Relaxed structures from a DFT study of As substituting for Si at the coincidence interface of tetragonal MoSi2(110) with Ta-terminated WC-type TaN(0001)

They can include metastable forms and reference structures, such as a clean host or a free molecule. Learned potentials proposed many of the starting structures, and made any amorphous part.

A periodic cell (AsMo24N27Si47Ta36), relaxed in r2SCAN with the first 30 atoms held:
135
Lattice="9.0347 0 0 4.4959 7.8367 0 -0.1181 0.2051 24.6637" pbc="T T T"
Si 6.396 1.415 0.064
Si 6.456 6.654 0.063
N 3.025 5.264 20.648
N 9.002 5.301 20.585
N 1.533 2.676 20.651
N 4.552 2.669 20.668
N 7.564 2.652 20.658
N 6.036 5.262 20.691
N 4.522 7.891 20.704
N 7.547 7.896 20.689
N 10.575 7.888 20.663
Ta 10.449 4.485 22.004
Ta 9.118 1.787 22.111
Ta 3.07 1.867 22.112
Ta 4.491 4.326 22.139
Ta 7.537 4.374 22.051
Ta 9.072 7.039 22.062
Ta 12.073 6.965 22.113
Ta 6.097 1.79 22.206
Ta 6.049 6.993 22.217
Si 8.618 5.545 24.273
Si 1.763 1.58 24.407
Si 4.114 2.877 24.397
Si 8.509 3.006 24.384
Si 4.082 5.661 24.409
Si 10.723 6.897 24.375
Mo 4.014 0.326 24.519
Mo 8.524 0.362 24.508
Mo 10.94 4.186 24.495
Mo 6.291 4.3 24.497
Si 9.83 3.409 2.025
Si 3.029 4.704 2.049
Si 0.769 0.795 2.068
Si 5.265 0.775 2.137
Mo 3.039 2.09 2.084
Mo 7.562 2.116 2.088
Si 5.293 3.416 2.068
Si 7.55 4.712 2.06
Mo 5.27 6.018 2.102
Mo 9.81 6.007 2.059
Si 7.562 7.335 2.14
Si 12.053 7.325 2.073
Mo 8.682 0.148 4.344
Si 1.919 1.466 4.334
Si 4.144 2.753 4.331
Mo 6.418 4.065 4.341
Mo 10.933 4.067 4.339
Si 8.688 5.371 4.328
Si 10.913 6.662 4.325
Mo 4.17 0.141 4.358
Si 6.441 1.464 4.354
Si 8.675 2.756 4.35
Si 4.159 5.375 4.356
Si 6.391 6.667 4.357
Si 0.77 0.8 6.593
Si 5.276 0.8 6.624
Mo 3.035 2.11 6.607
Mo 7.55 2.105 6.609
Si 5.294 3.42 6.592
Si 9.822 3.422 6.612
Si 3.011 4.709 6.611
Si 7.524 4.71 6.593
Mo 5.281 6.03 6.613
Mo 9.793 6.031 6.596
Si 7.546 7.347 6.619
Si 12.07 7.344 6.596
Si 8.687 5.395 8.816
Si 10.89 6.665 8.809
Mo 4.157 0.172 8.894
Mo 8.698 0.153 8.871
Si 1.936 1.488 8.867
Si 6.418 1.46 8.877
Si 4.154 2.779 8.9
Si 8.668 2.759 8.877
Mo 6.405 4.064 8.854
Mo 10.926 4.078 8.867
Si 4.16 5.378 8.884
Si 6.409 6.682 8.882
Si 7.542 4.771 10.904
Si 11.962 7.322 10.899
Mo 7.534 2.077 11.1
Mo 3.034 2.263 11.122
Mo 5.309 6.008 11.121
Mo 9.767 6.01 11.091
Si 5.387 3.401 11.212
Si 9.718 3.485 11.209
Si 2.998 4.819 11.233
As 0.818 0.744 11.278
Si 5.25 0.734 11.252
Si 7.589 7.35 11.377
Ta 7.53 4.428 13.419
Ta 12.056 7.019 13.43
Ta 6.024 1.835 13.517
Ta 9.087 1.846 13.526
Ta 4.44 4.395 13.487
Ta 10.634 4.384 13.518
Ta 3.059 1.652 13.619
Ta 5.992 7.007 13.592
Ta 9.088 7.028 13.573
N 7.553 2.65 14.928
N 6.028 5.275 14.942
N 9.057 5.272 14.944
N 1.544 2.653 14.982
N 4.527 2.662 14.981
N 3.034 5.279 14.96
N 7.537 7.83 15.041
N 4.522 7.895 14.975
N 10.563 7.905 14.971
Ta 3.038 1.782 16.415
Ta 6.048 1.792 16.385
Ta 9.062 1.791 16.383
Ta 4.537 4.399 16.375
Ta 7.547 4.399 16.352
Ta 10.557 4.401 16.368
Ta 6.032 7.006 16.413
Ta 9.05 7.006 16.398
Ta 12.06 7.021 16.369
N 1.528 2.659 17.816
N 4.549 2.661 17.829
N 7.55 2.659 17.808
N 3.032 5.279 17.802
N 6.037 5.271 17.816
N 9.044 5.268 17.793
N 4.525 7.883 17.824
N 7.531 7.882 17.838
N 10.56 7.892 17.817
Ta 9.065 1.79 19.249
Ta 7.539 4.405 19.22
Ta 10.552 4.407 19.216
Ta 9.041 7.023 19.234
Ta 12.061 7.013 19.247
Ta 3.037 1.791 19.263
Ta 6.057 1.79 19.264
Ta 4.536 4.406 19.255
Ta 6.033 7.016 19.282

A periodic cell (AsMo24N27Si47Ta36), relaxed in r2SCAN with the first 30 atoms held:
135
Lattice="9.0347 0 0 4.4959 7.8367 0 -0.1181 0.2051 24.6637" pbc="T T T"
Si 6.396 1.415 0.064
Si 6.456 6.654 0.063
N 3.025 5.264 20.648
N 9.002 5.301 20.585
N 1.533 2.676 20.651
N 4.552 2.669 20.668
N 7.564 2.652 20.658
N 6.036 5.262 20.691
N 4.522 7.891 20.704
N 7.547 7.896 20.689
N 10.575 7.888 20.663
Ta 10.449 4.485 22.004
Ta 9.118 1.787 22.111
Ta 3.07 1.867 22.112
Ta 4.491 4.326 22.139
Ta 7.537 4.374 22.051
Ta 9.072 7.039 22.062
Ta 12.073 6.965 22.113
Ta 6.097 1.79 22.206
Ta 6.049 6.993 22.217
Si 8.618 5.545 24.273
Si 1.763 1.58 24.407
Si 4.114 2.877 24.397
Si 8.509 3.006 24.384
Si 4.082 5.661 24.409
Si 10.723 6.897 24.375
Mo 4.014 0.326 24.519
Mo 8.524 0.362 24.508
Mo 10.94 4.186 24.495
Mo 6.291 4.3 24.497
Si 9.834 3.407 2.024
Si 3.034 4.702 2.047
Si 0.773 0.794 2.067
Si 5.269 0.774 2.136
Mo 3.042 2.088 2.087
Mo 7.566 2.114 2.088
Si 5.295 3.413 2.064
Si 7.554 4.71 2.058
Mo 5.274 6.017 2.103
Mo 9.814 6.006 2.061
Si 7.567 7.334 2.138
Si 12.058 7.324 2.071
Mo 8.692 0.146 4.347
Si 1.928 1.464 4.334
Si 4.15 2.748 4.336
Si 8.684 2.752 4.347
Mo 6.422 4.06 4.336
Mo 10.942 4.064 4.34
Si 8.7 5.37 4.322
Si 10.924 6.661 4.321
Mo 4.179 0.137 4.359
Si 6.449 1.46 4.352
Si 4.167 5.37 4.354
Si 6.398 6.664 4.354
Si 7.521 4.696 6.543
Si 0.786 0.798 6.598
Si 5.288 0.794 6.625
Mo 3.047 2.106 6.615
Mo 7.562 2.106 6.612
Si 5.302 3.412 6.598
Si 9.841 3.407 6.606
Si 3.022 4.704 6.612
Mo 5.297 6.022 6.616
Mo 9.807 6.028 6.592
Si 12.085 7.341 6.59
Si 7.552 7.354 6.612
As 8.7 5.393 8.836
Si 10.963 6.69 8.813
Mo 8.713 0.147 8.868
Mo 4.179 0.164 8.885
Si 1.94 1.477 8.937
Si 6.425 1.466 8.885
Si 8.695 2.696 8.886
Si 4.171 2.769 8.907
Mo 6.419 4.055 8.863
Mo 10.937 4.078 8.863
Si 4.18 5.356 8.89
Si 6.381 6.72 8.892
Si 12.034 7.326 10.911
Si 7.539 4.744 10.968
Mo 7.555 2.059 11.113
Mo 3.046 2.254 11.124
Mo 5.324 5.999 11.122
Mo 9.784 5.999 11.094
Si 5.393 3.394 11.217
Si 9.744 3.414 11.235
Si 3.004 4.821 11.238
Si 0.816 0.729 11.265
Si 5.279 0.707 11.262
Si 7.552 7.406 11.394
Ta 7.514 4.419 13.448
Ta 12.072 7.05 13.428
Ta 6.004 1.831 13.52
Ta 9.069 1.848 13.528
Ta 4.436 4.402 13.493
Ta 10.634 4.395 13.517
Ta 3.042 1.645 13.615
Ta 5.989 7.014 13.588
Ta 9.078 7.021 13.567
N 7.544 2.65 14.936
N 9.051 5.273 14.947
N 1.537 2.656 14.978
N 4.516 2.662 14.981
N 3.031 5.283 14.963
N 6.017 5.275 14.95
N 7.529 7.83 15.042
N 4.515 7.901 14.976
N 10.554 7.906 14.967
Ta 3.032 1.782 16.413
Ta 6.042 1.793 16.386
Ta 9.058 1.793 16.385
Ta 4.532 4.4 16.378
Ta 7.541 4.399 16.359
Ta 10.553 4.402 16.367
Ta 6.027 7.007 16.414
Ta 9.044 7.007 16.397
Ta 12.055 7.022 16.369
N 1.524 2.66 17.816
N 4.545 2.661 17.829
N 7.546 2.659 17.811
N 3.028 5.28 17.803
N 6.033 5.272 17.819
N 9.041 5.269 17.795
N 4.521 7.884 17.826
N 7.528 7.883 17.838
N 10.556 7.892 17.816
Ta 9.063 1.791 19.25
Ta 7.537 4.405 19.222
Ta 10.55 4.407 19.216
Ta 9.04 7.023 19.234
Ta 12.059 7.014 19.247
Ta 3.036 1.791 19.263
Ta 6.055 1.79 19.265
Ta 4.534 4.406 19.256
Ta 6.031 7.017 19.283

A periodic cell (AsMo24N27Si47Ta36), relaxed in r2SCAN with the first 30 atoms held:
135
Lattice="9.0347 0 0 4.4959 7.8367 0 -0.1181 0.2051 24.6637" pbc="T T T"
Si 6.396 1.415 0.064
Si 6.456 6.654 0.063
N 3.025 5.264 20.648
N 9.002 5.301 20.585
N 1.533 2.676 20.651
N 4.552 2.669 20.668
N 7.564 2.652 20.658
N 6.036 5.262 20.691
N 4.522 7.891 20.704
N 7.547 7.896 20.689
N 10.575 7.888 20.663
Ta 10.449 4.485 22.004
Ta 9.118 1.787 22.111
Ta 3.07 1.867 22.112
Ta 4.491 4.326 22.139
Ta 7.537 4.374 22.051
Ta 9.072 7.039 22.062
Ta 12.073 6.965 22.113
Ta 6.097 1.79 22.206
Ta 6.049 6.993 22.217
Si 8.618 5.545 24.273
Si 1.763 1.58 24.407
Si 4.114 2.877 24.397
Si 8.509 3.006 24.384
Si 4.082 5.661 24.409
Si 10.723 6.897 24.375
Mo 4.014 0.326 24.519
Mo 8.524 0.362 24.508
Mo 10.94 4.186 24.495
Mo 6.291 4.3 24.497
Si 9.833 3.407 2.023
Si 3.032 4.702 2.047
Si 0.771 0.794 2.067
Si 5.269 0.775 2.132
Mo 3.042 2.089 2.086
Mo 7.566 2.115 2.089
Si 5.296 3.414 2.068
Si 7.553 4.71 2.058
Mo 5.273 6.017 2.103
Mo 9.813 6.006 2.061
Si 7.566 7.334 2.138
Si 12.057 7.324 2.071
Mo 8.689 0.143 4.346
Si 1.925 1.465 4.331
Si 4.149 2.749 4.335
Si 8.681 2.753 4.349
Mo 6.422 4.064 4.343
Mo 10.939 4.063 4.342
Si 8.696 5.368 4.326
Si 10.92 6.66 4.325
Mo 4.179 0.14 4.353
Si 6.448 1.461 4.354
Si 4.162 5.37 4.351
Si 6.394 6.662 4.352
Si 0.776 0.808 6.588
Si 5.289 0.796 6.631
Mo 3.041 2.104 6.614
Mo 7.558 2.102 6.61
Si 5.303 3.415 6.593
Si 9.832 3.417 6.614
Si 3.018 4.704 6.608
Si 7.54 4.697 6.589
Mo 5.293 6.026 6.618
Mo 9.801 6.027 6.597
Si 12.081 7.34 6.599
Si 7.572 7.356 6.568
Si 8.739 5.353 8.827
Si 10.899 6.673 8.821
Mo 8.713 0.148 8.866
Mo 4.184 0.168 8.878
Si 1.922 1.527 8.934
Si 6.426 1.452 8.885
Si 8.675 2.744 8.887
Si 4.173 2.755 8.903
Mo 6.419 4.058 8.859
Mo 10.935 4.075 8.867
Si 4.123 5.338 8.895
As 6.416 6.688 8.891
Si 7.573 4.751 10.922
Si 12.024 7.328 10.901
Mo 7.556 2.056 11.11
Mo 3.051 2.251 11.121
Mo 5.323 6.006 11.117
Mo 9.771 6.007 11.1
Si 5.277 0.713 11.248
Si 5.407 3.4 11.226
Si 9.746 3.418 11.227
Si 3 4.823 11.241
Si 0.817 0.733 11.278
Si 7.562 7.418 11.455
Ta 7.521 4.427 13.426
Ta 12.076 7.048 13.423
Ta 6.006 1.834 13.518
Ta 9.067 1.85 13.53
Ta 4.436 4.397 13.492
Ta 10.635 4.39 13.518
Ta 3.037 1.64 13.615
Ta 5.979 7.009 13.596
Ta 9.089 7.023 13.578
N 7.544 2.654 14.932
N 6.021 5.271 14.949
N 9.054 5.274 14.947
N 1.538 2.654 14.98
N 4.517 2.66 14.98
N 3.031 5.281 14.962
N 7.529 7.83 15.044
N 4.513 7.901 14.978
N 10.558 7.908 14.969
Ta 3.032 1.781 16.414
Ta 6.043 1.794 16.385
Ta 9.057 1.793 16.386
Ta 4.532 4.399 16.377
Ta 7.542 4.399 16.355
Ta 10.554 4.402 16.367
Ta 6.028 7.006 16.416
Ta 9.045 7.007 16.399
Ta 12.056 7.022 16.369
N 1.525 2.66 17.816
N 4.545 2.661 17.829
N 7.546 2.66 17.809
N 3.029 5.28 17.802
N 6.034 5.271 17.818
N 9.041 5.269 17.795
N 4.521 7.884 17.826
N 7.528 7.882 17.839
N 10.557 7.892 17.817
Ta 9.063 1.791 19.25
Ta 7.538 4.405 19.221
Ta 10.551 4.407 19.216
Ta 9.04 7.023 19.235
Ta 12.059 7.014 19.247
Ta 3.036 1.791 19.264
Ta 6.055 1.79 19.265
Ta 4.534 4.406 19.255
Ta 6.031 7.016 19.283

A periodic cell (AsMo24N27Si47Ta36), relaxed in r2SCAN with the first 30 atoms held:
135
Lattice="9.0347 0 0 4.4959 7.8367 0 -0.1181 0.2051 24.6637" pbc="T T T"
Si 6.396 1.415 0.064
Si 6.456 6.654 0.063
N 3.025 5.264 20.648
N 9.002 5.301 20.585
N 1.533 2.676 20.651
N 4.552 2.669 20.668
N 7.564 2.652 20.658
N 6.036 5.262 20.691
N 4.522 7.891 20.704
N 7.547 7.896 20.689
N 10.575 7.888 20.663
Ta 10.449 4.485 22.004
Ta 9.118 1.787 22.111
Ta 3.07 1.867 22.112
Ta 4.491 4.326 22.139
Ta 7.537 4.374 22.051
Ta 9.072 7.039 22.062
Ta 12.073 6.965 22.113
Ta 6.097 1.79 22.206
Ta 6.049 6.993 22.217
Si 8.618 5.545 24.273
Si 1.763 1.58 24.407
Si 4.114 2.877 24.397
Si 8.509 3.006 24.384
Si 4.082 5.661 24.409
Si 10.723 6.897 24.375
Mo 4.014 0.326 24.519
Mo 8.524 0.362 24.508
Mo 10.94 4.186 24.495
Mo 6.291 4.3 24.497
Si 9.831 3.408 2.023
Si 3.03 4.702 2.047
Si 0.769 0.794 2.067
Si 5.265 0.774 2.135
Mo 3.039 2.089 2.087
Mo 7.563 2.115 2.09
Si 5.293 3.415 2.067
Si 7.551 4.711 2.058
Mo 5.271 6.017 2.104
Mo 9.81 6.006 2.062
Si 7.561 7.333 2.135
Si 12.054 7.324 2.071
Mo 8.684 0.149 4.347
Si 1.919 1.464 4.333
Si 6.445 1.464 4.349
Si 4.141 2.75 4.333
Si 8.68 2.756 4.344
Mo 6.42 4.062 4.343
Mo 10.935 4.065 4.343
Si 8.688 5.37 4.328
Si 10.914 6.659 4.323
Mo 4.167 0.137 4.354
Si 4.161 5.373 4.356
Si 6.391 6.665 4.357
Si 0.775 0.799 6.599
Si 5.257 0.785 6.572
Mo 3.037 2.106 6.616
Mo 7.549 2.102 6.614
Si 5.289 3.427 6.583
Si 9.825 3.417 6.61
Si 3.011 4.706 6.612
Si 7.527 4.707 6.595
Mo 5.284 6.027 6.616
Mo 9.796 6.031 6.598
Si 7.543 7.343 6.629
Si 12.078 7.332 6.591
Si 8.684 5.402 8.82
Si 10.907 6.61 8.827
Mo 4.156 0.16 8.888
Mo 8.701 0.151 8.871
Si 1.925 1.461 8.934
As 6.419 1.46 8.878
Si 4.109 2.803 8.905
Si 8.725 2.779 8.894
Mo 6.41 4.058 8.855
Mo 10.927 4.076 8.866
Si 4.171 5.376 8.887
Si 6.415 6.691 8.9
Si 7.552 4.772 10.905
Si 12.02 7.313 10.914
Mo 7.54 2.062 11.102
Mo 3.026 2.252 11.125
Mo 5.311 5.999 11.123
Mo 9.768 6.004 11.1
Si 5.393 3.407 11.237
Si 9.726 3.421 11.236
Si 2.993 4.816 11.238
Si 0.799 0.726 11.256
Si 5.241 0.691 11.341
Si 7.54 7.394 11.372
Ta 7.535 4.428 13.414
Ta 12.075 7.051 13.433
Ta 6.028 1.841 13.531
Ta 9.086 1.843 13.524
Ta 4.442 4.406 13.495
Ta 10.639 4.391 13.519
Ta 3.055 1.645 13.615
Ta 5.995 7.017 13.585
Ta 9.076 7.02 13.577
N 7.555 2.655 14.932
N 6.026 5.276 14.943
N 9.06 5.273 14.945
N 1.547 2.655 14.979
N 4.526 2.664 14.982
N 3.035 5.284 14.963
N 7.536 7.831 15.044
N 4.522 7.901 14.975
N 10.559 7.907 14.971
Ta 3.038 1.783 16.414
Ta 6.048 1.794 16.388
Ta 9.063 1.794 16.384
Ta 4.537 4.401 16.377
Ta 7.547 4.4 16.352
Ta 10.559 4.402 16.367
Ta 6.032 7.007 16.413
Ta 9.049 7.008 16.4
Ta 12.059 7.023 16.37
N 1.528 2.661 17.816
N 4.548 2.662 17.83
N 7.55 2.661 17.809
N 3.032 5.281 17.802
N 6.038 5.273 17.816
N 9.044 5.269 17.794
N 4.525 7.885 17.825
N 7.531 7.883 17.838
N 10.559 7.892 17.817
Ta 9.065 1.791 19.249
Ta 7.539 4.406 19.22
Ta 10.552 4.408 19.216
Ta 9.041 7.023 19.235
Ta 12.061 7.014 19.247
Ta 3.037 1.791 19.264
Ta 6.057 1.791 19.265
Ta 4.536 4.406 19.255
Ta 6.033 7.017 19.282

A slab (AsMo24N27Si47Ta36), relaxed in r2SCAN with the first 30 atoms held:
135
Lattice="9.0347 0 0 4.4959 7.8367 0 0 0 35.28" pbc="T T F"
N 6.079 0.051 13.647
N 7.564 2.652 13.641
N 10.568 2.676 13.634
N 3.025 5.264 13.631
N 9.002 5.301 13.569
N 3.051 0.059 13.673
N 9.061 0.054 13.688
N 4.552 2.669 13.652
N 6.036 5.262 13.674
Ta 7.537 4.374 15.035
Ta 10.449 4.485 14.988
Ta 9.072 7.039 15.046
Ta 9.118 1.787 15.095
Ta 3.07 1.867 15.096
Ta 4.491 4.326 15.123
Ta 12.073 6.965 15.097
Ta 6.097 1.79 15.19
Ta 6.049 6.993 15.201
Si 8.618 5.545 17.257
Si 1.763 1.58 17.391
Si 4.114 2.877 17.381
Si 8.509 3.006 17.367
Si 4.082 5.661 17.393
Si 10.723 6.897 17.359
Mo 4.014 0.326 17.503
Mo 8.524 0.362 17.492
Mo 10.94 4.186 17.479
Mo 6.291 4.3 17.481
Si 6.278 1.62 17.712
Si 6.337 6.859 17.71
As 6.073 0.059 4.588
Ta 3.017 1.807 6.51
Ta 6.047 1.848 6.48
Ta 9.079 1.804 6.506
Ta 4.551 4.415 6.525
Ta 7.531 4.417 6.52
Ta 10.56 4.382 6.502
Ta 6.035 7.002 6.527
Ta 9.001 6.996 6.475
Ta 12.105 6.992 6.48
N 6.054 0.054 7.929
N 0.042 0.055 7.983
N 3.03 0.057 7.981
N 1.529 2.664 7.964
N 4.534 2.673 7.983
N 7.559 2.671 7.978
N 3.033 5.269 7.978
N 6.037 5.28 7.988
N 9.047 5.269 7.972
Ta 10.559 4.409 9.349
Ta 9.046 7.021 9.345
Ta 3.039 1.793 9.363
Ta 6.049 1.794 9.354
Ta 9.058 1.792 9.36
Ta 4.535 4.406 9.373
Ta 7.546 4.406 9.363
Ta 6.033 7.021 9.379
Ta 12.058 7.02 9.352
N 0.032 0.051 10.811
N 3.037 0.054 10.808
N 6.056 0.059 10.794
N 1.53 2.661 10.796
N 4.546 2.66 10.812
N 7.548 2.656 10.802
N 3.029 5.28 10.797
N 6.034 5.284 10.814
N 9.048 5.282 10.783
Ta 3.037 1.792 12.238
Ta 6.055 1.791 12.245
Ta 9.066 1.792 12.231
Ta 4.535 4.407 12.242
Ta 7.538 4.409 12.21
Ta 10.551 4.409 12.199
Ta 9.04 7.026 12.209
Ta 12.061 7.016 12.229
Ta 6.034 7.02 12.262
Si 0.653 0.996 19.723
Mo 2.923 2.288 19.722
Mo 7.447 2.316 19.729
Si 5.176 3.614 19.726
Si 9.712 3.608 19.683
Si 2.914 4.904 19.704
Si 7.436 4.913 19.719
Mo 5.152 6.217 19.743
Mo 9.691 6.207 19.696
Si 11.934 7.523 19.731
Si 5.152 0.976 19.792
Si 7.443 7.531 19.795
Mo 4.056 0.333 21.997
Mo 8.567 0.341 21.981
Si 1.798 1.656 21.991
Si 6.325 1.656 22.013
Si 4.034 2.949 21.991
Si 8.562 2.95 22.009
Mo 6.306 4.26 21.981
Mo 10.818 4.26 21.975
Si 4.042 5.567 22.016
Si 8.574 5.565 21.998
Si 6.277 6.862 22.015
Si 10.801 6.857 21.99
Mo 2.923 2.3 24.228
Mo 7.433 2.306 24.241
Mo 5.169 6.208 24.243
Si 0.649 0.984 24.279
Si 5.182 0.991 24.279
Si 5.186 3.611 24.262
Si 9.701 3.61 24.259
Si 2.906 4.908 24.271
Si 7.422 4.906 24.267
Mo 9.69 6.22 24.251
Si 7.428 7.525 24.268
Si 11.948 7.528 24.259
Mo 4.048 0.343 26.485
Mo 8.598 0.354 26.451
Si 1.797 1.649 26.513
Si 4.043 2.95 26.519
Mo 6.305 4.259 26.496
Mo 10.819 4.25 26.483
Si 6.34 1.623 26.578
Si 8.544 2.942 26.55
Si 4.034 5.601 26.577
Si 8.584 5.579 26.551
Si 6.275 6.856 26.552
Si 10.818 6.873 26.588
Mo 2.901 2.287 28.641
Si 0.641 0.979 28.716
Mo 7.414 2.311 28.72
Si 7.417 4.903 28.735
Mo 5.167 6.19 28.719
Mo 9.696 6.223 28.709
Si 5.125 1.008 28.786
Si 5.149 3.589 28.751
Si 9.728 3.597 28.75
Si 2.897 4.853 28.785
Si 7.434 7.557 28.751

A slab (AsMo24N27Si47Ta36), relaxed in r2SCAN with the first 30 atoms held:
135
Lattice="9.0347 0 0 4.4959 7.8367 0 0 0 35.28" pbc="T T F"
N 6.079 0.051 13.647
N 7.564 2.652 13.641
N 10.568 2.676 13.634
N 3.025 5.264 13.631
N 9.002 5.301 13.569
N 3.051 0.059 13.673
N 9.061 0.054 13.688
N 4.552 2.669 13.652
N 6.036 5.262 13.674
Ta 7.537 4.374 15.035
Ta 10.449 4.485 14.988
Ta 9.072 7.039 15.046
Ta 9.118 1.787 15.095
Ta 3.07 1.867 15.096
Ta 4.491 4.326 15.123
Ta 12.073 6.965 15.097
Ta 6.097 1.79 15.19
Ta 6.049 6.993 15.201
Si 8.618 5.545 17.257
Si 1.763 1.58 17.391
Si 4.114 2.877 17.381
Si 8.509 3.006 17.367
Si 4.082 5.661 17.393
Si 10.723 6.897 17.359
Mo 4.014 0.326 17.503
Mo 8.524 0.362 17.492
Mo 10.94 4.186 17.479
Mo 6.291 4.3 17.481
Si 6.278 1.62 17.712
Si 6.337 6.859 17.71
Ta 3.038 1.795 6.507
Ta 6.049 1.796 6.507
Ta 9.061 1.794 6.506
Ta 4.537 4.408 6.507
Ta 7.546 4.407 6.503
Ta 10.56 4.407 6.5
Ta 6.034 7.02 6.509
Ta 9.046 7.021 6.503
Ta 12.059 7.02 6.506
N 0.031 0.053 7.975
N 3.039 0.054 7.974
N 6.055 0.055 7.971
N 1.529 2.663 7.97
N 4.541 2.665 7.975
N 7.551 2.664 7.971
N 3.03 5.279 7.97
N 6.037 5.28 7.973
N 9.05 5.279 7.965
Ta 10.559 4.407 9.349
Ta 3.037 1.794 9.363
Ta 6.049 1.794 9.364
Ta 9.06 1.793 9.361
Ta 4.535 4.407 9.363
Ta 7.545 4.407 9.353
Ta 6.033 7.02 9.369
Ta 9.045 7.021 9.354
Ta 12.058 7.02 9.361
N 0.035 0.051 10.81
N 3.034 0.054 10.807
N 6.056 0.059 10.803
N 1.53 2.661 10.796
N 4.545 2.662 10.811
N 7.548 2.659 10.801
N 3.031 5.278 10.796
N 6.034 5.284 10.806
N 9.046 5.28 10.782
Ta 3.037 1.793 12.238
Ta 6.056 1.791 12.248
Ta 9.066 1.792 12.231
Ta 4.535 4.407 12.24
Ta 7.538 4.409 12.208
Ta 10.551 4.409 12.199
Ta 9.039 7.026 12.212
Ta 12.061 7.015 12.232
Ta 6.034 7.02 12.259
Si 0.653 0.995 19.724
Mo 2.923 2.288 19.722
Mo 7.448 2.316 19.728
Si 5.176 3.614 19.725
Si 9.712 3.608 19.682
Si 2.915 4.904 19.704
Si 7.436 4.913 19.719
Mo 5.152 6.217 19.742
Mo 9.692 6.207 19.696
Si 11.934 7.523 19.731
Si 5.152 0.976 19.792
Si 7.443 7.532 19.795
Mo 4.056 0.334 21.998
Mo 8.567 0.342 21.981
Si 1.799 1.656 21.991
Si 6.326 1.658 22.013
Si 4.035 2.95 21.989
Si 8.562 2.95 22.01
Mo 6.306 4.261 21.98
Mo 10.819 4.261 21.975
Si 4.044 5.568 22.016
Si 8.575 5.566 21.997
Si 6.277 6.862 22.016
Si 10.802 6.858 21.991
Mo 2.923 2.301 24.229
Mo 7.435 2.306 24.242
Mo 5.169 6.211 24.244
Si 0.646 0.983 24.28
Si 5.183 0.993 24.277
Si 5.187 3.613 24.262
Si 9.7 3.612 24.259
Si 2.908 4.909 24.269
Si 7.423 4.907 24.267
Mo 9.691 6.221 24.25
Si 7.429 7.524 24.269
Si 11.95 7.53 24.262
Mo 4.048 0.342 26.482
Mo 8.605 0.36 26.468
Si 1.812 1.658 26.489
Si 4.043 2.95 26.517
Mo 6.303 4.259 26.489
Mo 10.818 4.253 26.48
Si 6.346 1.627 26.583
Si 8.543 2.947 26.56
Si 4.04 5.606 26.583
Si 8.572 5.573 26.55
Si 6.278 6.854 26.562
Si 10.808 6.868 26.565
Mo 2.921 2.3 28.645
Si 0.701 1.014 28.704
Mo 7.419 2.29 28.745
Si 5.184 3.611 28.74
Mo 5.149 6.206 28.745
Mo 9.675 6.212 28.692
Si 5.118 0.981 28.782
Si 9.738 3.627 28.764
Si 2.869 4.862 28.781
Si 7.416 4.904 28.759
Si 7.464 7.553 28.766
As 8.068 0.049 30.046
